Relaxed surfaces of HgMg3Ag2 (P-3m1)

Miller indices refer to the conventional cell with roughly a = 4.7 Å, c = 5.8 Å. A slab's termination, or an adsorbate's site, needn't be the most stable one. Unless it was free, the lattice is the bulk crystal's, which may come from another functional.

A (12-33) slab (36 Ag, 18 Hg and 54 Mg atoms), relaxed in r2SCAN+rVV10:
108
Lattice="12.4474 0 0 -1.7782 14.8125 0 0 0 25.2327" pbc="T T F"
Mg 10.612 12.403 7.366
Mg 0.86 2.461 7.686
Ag 5.618 11.168 7.733
Hg 8.092 1.243 7.823
Ag 6.515 3.746 7.759
Hg 7.216 8.657 7.846
Mg -0.245 9.534 7.801
Hg 11.65 0.239 7.854
Mg 1.691 7.035 8.041
Mg 0.378 14.46 8.12
Mg 3.639 4.152 8.346
Ag 8.9 5.367 8.271
Mg 2.794 11.494 8.317
Ag 7.958 12.864 8.286
Hg 11.366 6.894 8.428
Mg 5.307 1.395 8.698
Ag 10.617 2.9 8.674
Ag 9.629 10.277 8.727
Mg 4.457 8.805 8.754
Mg 6.278 6.126 9.13
Mg 5.315 13.552 9.109
Ag 0.828 4.619 9.281
Ag 0.115 11.881 9.271
Ag 2.691 1.903 9.749
Ag 1.793 9.357 9.784
Mg 8.086 3.282 9.896
Mg 9.024 7.79 9.938
Mg 7.156 10.691 9.878
Hg 2.569 13.821 9.907
Mg 9.798 0.459 10.036
Hg 3.552 6.429 10.036
Mg 9.814 12.555 10.428
Mg 10.655 5.042 10.494
Ag 5.34 3.517 10.592
Ag 4.459 10.946 10.632
Mg 0.023 2.205 10.72
Mg -0.873 9.633 10.806
Mg 0.794 6.905 11.097
Ag 7.128 0.959 11.162
Ag 6.294 8.328 11.172
Mg -0.062 14.284 11.162
Mg 2.647 4.097 11.536
Hg 7.962 5.65 11.53
Hg 7.049 13.014 11.462
Mg 1.788 11.52 11.613
Ag 8.994 9.972 11.786
Mg 4.404 1.198 11.87
Ag 9.915 2.597 11.878
Mg 3.547 8.64 11.913
Ag 11.544 0.021 12.285
Mg 5.252 5.868 12.335
Ag 10.661 7.385 12.31
Mg 4.338 13.316 12.305
Hg 0 4.524 12.616
Hg -0.889 11.931 12.616
Ag 1.786 1.663 12.922
Mg 7.195 3.181 12.897
Ag 0.903 9.028 12.948
Mg 6.331 10.546 12.927
Mg 8.901 0.409 13.319
Ag 2.533 6.452 13.355
Mg 8.043 7.851 13.362
Ag 1.675 13.89 13.447
Mg 8.882 12.342 13.62
Hg 4.485 3.399 13.703
Mg 9.801 4.951 13.696
Hg 3.62 10.847 13.771
Ag 6.154 0.721 14.061
Mg 11.653 2.144 14.136
Ag 5.319 8.09 14.07
Mg 10.731 9.578 14.071
Mg -0.905 14.229 14.427
Mg -0.023 6.844 14.512
Ag 7.107 5.532 14.641
Ag 6.21 12.916 14.601
Mg 1.792 4.007 14.738
Mg 0.855 11.306 14.805
Hg 8.896 2.619 15.196
Mg 2.649 8.59 15.197
Mg 3.424 1.258 15.295
Mg 4.362 5.767 15.337
Hg 8.1 10.041 15.325
Mg 3.513 13.17 15.354
Ag 8.876 14.504 15.449
Ag 9.757 7.146 15.484
Ag 11.619 4.429 15.951
Ag 10.554 11.981 15.962
Mg 6.169 2.923 16.103
Mg 5.354 10.309 16.124
Mg 7.99 0.244 16.478
Mg 7.14 7.654 16.535
Ag 1.04 13.584 16.505
Ag 1.831 6.149 16.559
Hg 1.082 2.155 16.805
Mg 8.809 4.897 16.887
Ag 2.711 10.998 16.947
Mg 7.875 12.367 16.916
Ag 3.547 3.682 16.961
Mg 10.291 9.402 17.113
Mg 10.756 2.014 17.191
Hg 5.232 0.392 17.386
Hg 4.355 7.806 17.409
Hg 0.797 8.81 17.378
Mg -1.533 14.328 17.432
Ag 5.932 5.303 17.473
Mg 11.587 6.588 17.546
Ag 5.051 12.694 17.5
Mg 0.057 11.458 17.866

A (31-40) slab (20 Ag, 10 Hg and 30 Mg atoms), relaxed in r2SCAN+rVV10:
60
Lattice="5.7887 0 0 0 16.9629 0 0 0 25.3236" pbc="T T F"
Mg 4.936 14.308 7.293
Hg 0.117 4.505 7.503
Ag 2.136 14.246 7.483
Mg 2.979 4.546 7.575
Mg 1.042 11.731 7.88
Ag 3.884 11.78 8.133
Mg 4.84 1.928 8.246
Ag 2.014 1.989 8.431
Mg 2.864 9.143 8.639
Hg 5.755 9.226 8.603
Mg 0.911 16.348 8.927
Ag 3.705 16.363 8.887
Mg 4.798 6.585 9.2
Ag 1.937 6.548 9.376
Hg 0.176 13.664 9.911
Mg 3.065 13.732 9.969
Mg 0.944 3.948 10.179
Ag 3.764 3.964 10.222
Ag 2.091 11.118 10.604
Mg 4.911 11.089 10.724
Hg 0.098 1.296 10.941
Mg 2.992 1.272 10.946
Mg 0.975 8.524 11.313
Ag 3.79 8.453 11.269
Ag 1.994 15.686 11.675
Mg 4.825 15.679 11.676
Hg 5.661 5.944 11.921
Mg 2.787 5.916 12.073
Mg 0.989 13.036 12.55
Ag 3.787 13.066 12.595
Ag 2.002 3.245 12.729
Mg 4.799 3.275 12.774
Mg 3.002 10.394 13.25
Hg 0.127 10.367 13.403
Mg 0.964 0.631 13.648
Ag 3.795 0.624 13.648
Mg 4.813 7.787 14.01
Ag 1.999 7.857 14.055
Mg 2.797 15.039 14.378
Hg 5.69 15.014 14.382
Mg 0.878 5.222 14.6
Ag 3.698 5.192 14.72
Ag 2.025 12.347 15.102
Mg 4.845 12.363 15.144
Mg 2.724 2.579 15.355
Hg 5.613 2.646 15.412
Ag 3.852 9.762 15.947
Mg 0.99 9.725 16.123
Ag 2.083 16.91 16.436
Mg 4.878 16.926 16.397
Hg 0.034 7.084 16.721
Mg 2.925 7.167 16.685
Ag 3.775 14.321 16.893
Mg 0.949 14.382 17.078
Ag 1.904 4.53 17.191
Mg 4.747 4.579 17.444
Mg 2.81 11.764 17.749
Ag 3.652 2.065 17.84
Hg 5.671 11.806 17.821
Mg 0.853 2.002 18.03

A (20-23) slab (32 Ag, 16 Hg and 48 Mg atoms), relaxed in r2SCAN+rVV10:
96
Lattice="4.7047 0 0 0 33.6714 0 0 0 25.6073" pbc="T T F"
Mg 0 1.843 7.41
Ag 2.352 0.264 7.736
Mg 2.352 15.425 7.652
Ag 0 17.008 7.711
Mg 0 32.272 7.676
Hg 0 13.811 7.783
Hg 2.352 30.661 7.87
Mg 2.352 12.193 8.016
Mg 0 29.017 8.141
Mg 2.352 8.895 8.506
Ag 0 10.504 8.472
Mg 0 25.719 8.527
Ag 2.352 27.296 8.545
Mg 2.352 5.714 8.968
Ag 0 7.386 9.016
Mg 0 22.542 9.013
Ag 2.352 24.237 9.035
Hg 0 4.161 9.095
Hg 2.352 20.939 9.131
Ag 2.352 17.622 9.409
Mg 0 19.306 9.359
Mg 2.352 2.457 9.455
Ag 0 0.508 9.83
Mg 0 15.845 10.05
Mg 2.352 32.591 10.099
Ag 2.352 14.252 10.282
Mg 0 12.598 10.415
Ag 0 31.073 10.363
Mg 2.352 29.362 10.495
Hg 2.352 10.934 10.615
Hg 0 27.673 10.738
Mg 0 9.272 11.016
Ag 2.352 7.538 11.11
Ag 0 24.378 11.14
Mg 2.352 26.064 11.102
Mg 0 5.959 11.449
Mg 2.352 22.799 11.435
Ag 2.352 4.42 11.629
Mg 2.352 19.554 11.744
Ag 0 21.261 11.723
Mg 0 2.738 11.797
Hg 2.352 1.057 12.011
Hg 0 17.965 11.96
Mg 2.352 16.288 12.223
Mg 0 33.018 12.418
Ag 0 14.494 12.48
Ag 2.352 31.263 12.558
Mg 2.352 12.948 12.773
Mg 0 29.707 12.834
Ag 0 11.392 13.049
Ag 2.352 28.161 13.127
Mg 2.352 9.638 13.19
Mg 0 26.368 13.384
Hg 0 7.927 13.596
Hg 2.352 24.69 13.648
Mg 2.352 6.246 13.811
Ag 2.352 21.395 13.884
Mg 0 23.101 13.863
Ag 0 4.564 13.978
Mg 2.352 3.025 14.158
Mg 0 19.857 14.172
Ag 0 1.447 14.497
Mg 0 16.592 14.505
Ag 2.352 18.278 14.468
Mg 2.352 33.383 14.591
Hg 2.352 14.983 14.869
Hg 0 31.721 14.992
Mg 0 13.293 15.113
Ag 2.352 11.583 15.244
Mg 2.352 30.058 15.192
Ag 0 28.403 15.325
Mg 0 10.064 15.508
Mg 2.352 26.81 15.558
Ag 2.352 8.476 15.777
Mg 0 6.527 16.152
Mg 2.352 23.35 16.248
Ag 0 25.033 16.199
Hg 2.352 4.823 16.512
Hg 0 21.717 16.476
Ag 2.352 1.598 16.591
Mg 0 3.27 16.639
Ag 0 18.419 16.573
Mg 2.352 20.114 16.594
Mg 0 0.089 17.101
Ag 0 15.359 17.063
Mg 2.352 16.936 17.08
Ag 2.352 32.151 17.135
Mg 2.352 13.638 17.466
Mg 0 30.463 17.592
Hg 0 11.994 17.737
Hg 2.352 28.844 17.824
Ag 0 8.72 17.871
Mg 2.352 10.383 17.931
Ag 2.352 25.648 17.896
Mg 0 27.23 17.955
Mg 2.352 7.142 18.197

A (01-14) slab (16 Ag, 8 Hg and 24 Mg atoms), relaxed in r2SCAN+rVV10:
48
Lattice="4.7047 0 0 0 17.295 0 0 0 24.1259" pbc="T T F"
Mg 2.352 4.921 7.42
Mg 2.352 10.676 7.467
Hg 2.352 13.487 7.506
Mg 2.352 16.357 7.49
Ag 2.352 1.991 7.596
Ag 2.352 7.745 7.633
Hg 0 0.333 8.339
Ag 0 6.121 8.425
Mg 0 3.197 8.51
Mg 0 8.939 8.468
Mg 0 14.679 8.6
Ag 0 11.799 8.678
Mg 2.352 0.866 10.138
Mg 2.352 6.65 10.108
Ag 2.352 9.573 10.065
Hg 2.352 3.75 10.171
Mg 2.352 12.44 10.199
Ag 2.352 15.283 10.294
Hg 0 7.839 11.193
Ag 0 13.615 11.191
Ag 0 2.055 11.303
Mg 0 4.942 11.268
Mg 0 10.683 11.337
Mg 0 16.485 11.258
Mg 2.352 8.514 12.789
Ag 2.352 17.142 12.823
Mg 2.352 2.712 12.868
Ag 2.352 5.582 12.935
Hg 2.352 11.358 12.933
Mg 2.352 14.255 12.858
Ag 0 3.914 13.832
Mg 0 6.757 13.927
Mg 0 1.036 13.988
Mg 0 12.547 14.018
Hg 0 15.447 13.955
Ag 0 9.624 14.061
Ag 2.352 7.398 15.448
Mg 2.352 4.517 15.526
Mg 2.352 16 15.616
Mg 2.352 10.258 15.658
Ag 2.352 13.076 15.701
Hg 2.352 1.569 15.787
Ag 0 11.451 16.493
Ag 0 17.205 16.53
Mg 0 2.84 16.636
Hg 0 5.71 16.62
Mg 0 8.521 16.659
Mg 0 14.276 16.706
